Relaxed structures: K2NbCl2Br4

Films of K2NbCl2Br4 with (001) faces were cut to different thicknesses. Each has the bulk's composition, and bare surfaces. Indices refer to the conventional cell of the ordered crystal (C2/m). The in-plane lattice was held at the bulk's, and all atoms relaxed.

K2NbCl2Br4 (C2/m), relaxed in PBEsol (GPAW):
{"group": "C2/m", "cell": {"a": 12.152, "b": 7.284, "c": 7.388, "beta": 127.22}, "sites": [["Br", "8j", 0.0278, 0.248, 0.7841], ["Cl", "4i", 0.2432, 0, 0.2909], ["K", "4i", 0.2486, 0, 0.7294], ["Nb", "2a", 0, 0, 0]]}

The (001) surface of K2NbCl2Br4 (C2/m), 5.9 Å film, relaxed in r2SCAN (VASP):
9
Lattice="7.1741 0.0343 0 -3.3524 6.3428 0 0 0 16.4186" pbc="T T F"
Br -1.304 2.986 6.691
Br 0.574 6.119 6.691
Cl 2.208 3.011 6.849
K -2.999 6.131 7.104
Nb 0.518 4.023 8.209
K 4.036 1.915 9.315
Cl -1.171 5.035 9.569
Br 0.463 1.927 9.727
Br 2.341 5.06 9.727

The (001) surface of K2NbCl2Br4 (C2/m), 5.9 Å film, relaxed in PBEsol (GPAW):
9
Lattice="7.0836 0.0008 0 -3.3392 6.2472 0 0 0 16.4186" pbc="T T F"
Br -1.299 2.918 6.691
Br 0.559 6.018 6.691
Cl 2.191 2.933 6.875
K -2.982 6.033 7.114
Nb 0.493 3.95 8.209
K 3.968 1.868 9.304
Cl -1.204 4.968 9.543
Br 0.428 1.883 9.727
Br 2.286 4.983 9.727
